Relaxed crystal structures

Mg2NbN3 (C2/c), relaxed in HSE06:
{"group": "C2/c", "cell": {"a": 9.469, "b": 6.14, "c": 5.683, "beta": 117.77}, "sites": [["Mg", "8f", 0.165, 0.0807, 0.0769], ["Nb", "4e", 0, 0.4106, 0.25], ["N", "4e", 0, 0.1009, 0.25], ["N", "8f", 0.1554, 0.4312, 0.073]]}

Mg2NbN3 (C2/m), relaxed in HSE06:
{"group": "C2/m", "cell": {"a": 5.34, "b": 9.23, "c": 5.336, "beta": 109.69}, "sites": [["Nb", "4g", 0, 0.1683, 0], ["Mg", "2b", 0, 0.5, 0], ["Mg", "2c", 0, 0, 0.5], ["Mg", "4h", 0, 0.3371, 0.5], ["N", "4i", 0.2303, 0, 0.2378], ["N", "8j", 0.252, 0.3254, 0.232]]}

Mg2NbN3 (C2/m), relaxed in HSEsol:
{"group": "C2/m", "cell": {"a": 5.312, "b": 9.185, "c": 5.306, "beta": 109.66}, "sites": [["Nb", "4g", 0, 0.1682, 0], ["Mg", "2b", 0, 0.5, 0], ["Mg", "2c", 0, 0, 0.5], ["Mg", "4h", 0, 0.3371, 0.5], ["N", "4i", 0.2306, 0, 0.2377], ["N", "8j", 0.2519, 0.3255, 0.2323]]}

MgBe2Se3 (Cc), relaxed in HSE06:
{"group": "Cc", "cell": {"a": 6.607, "b": 11.572, "c": 6.545, "beta": 108.12}, "sites": [["Mg", "4a", 0, 0.0878, 0], ["Be", "4a", 0.0022, 0.4167, 0.9944], ["Be", "4a", 0.496, 0.2429, 0.9935], ["Se", "4a", 0.3539, 0.398, 0.0958], ["Se", "4a", 0.3584, 0.2308, 0.6277], ["Se", "4a", 0.4061, 0.0802, 0.1309]]}

MgBe2Se3 (Cmc21), relaxed in HSE06:
{"group": "Cmc2_1", "cell": {"a": 11.51, "b": 6.647, "c": 6.197}, "sites": [["Mg", "4a", 0, 0.3247, 0], ["Be", "8b", 0.1717, 0.8395, 0.0074], ["Se", "4a", 0, 0.2961, 0.4143], ["Se", "8b", 0.186, 0.8507, 0.3694]]}

MgHg2CdSe4 (I-42m), relaxed in HSE06:
{"group": "I-42m", "cell": {"a": 6.125, "c": 12.166}, "sites": [["Mg", "2a", 0, 0, 0], ["Hg", "4d", 0, 0.5, 0.25], ["Cd", "2b", 0, 0, 0.5], ["Se", "8i", 0.2446, 0.2446, 0.1214]]}

Mg3Hg2Se5 (I-4m2), relaxed in HSE06:
{"group": "I-4m2", "cell": {"a": 4.287, "c": 30.032}, "sites": [["Mg", "2a", 0, 0, 0], ["Mg", "4e", 0, 0, 0.4033], ["Hg", "4e", 0, 0, 0.1973], ["Se", "2c", 0, 0.5, 0.25], ["Se", "4f", 0, 0.5, 0.0484], ["Se", "4f", 0, 0.5, 0.6444]]}

MgZrN2 (I41/amd), relaxed in HSE06:
{"group": "I4_1/amd", "origin": 2, "cell": {"a": 4.44, "c": 9.202}, "sites": [["Mg", "4a", 0, 0.75, 0.125], ["Zr", "4b", 0, 0.25, 0.375], ["N", "8e", 0, 0.25, 0.1358]]}

MgTiN2 (I41/amd), relaxed in HSE06:
{"group": "I4_1/amd", "origin": 2, "cell": {"a": 4.222, "c": 8.608}, "sites": [["Mg", "4a", 0, 0.75, 0.125], ["Ti", "4b", 0, 0.25, 0.375], ["N", "8e", 0, 0.25, 0.1385]]}

Mg2NbN3 (Cmc21), relaxed in r2SCAN:
{"group": "Cmc2_1", "cell": {"a": 10.131, "b": 5.967, "c": 5.22}, "sites": [["Nb", "4a", 0, 0.331, 0], ["Mg", "8b", 0.1691, 0.8381, -0.0001], ["N", "4a", 0, 0.3486, 0.3811], ["N", "8b", 0.1558, 0.8247, 0.4029]]}
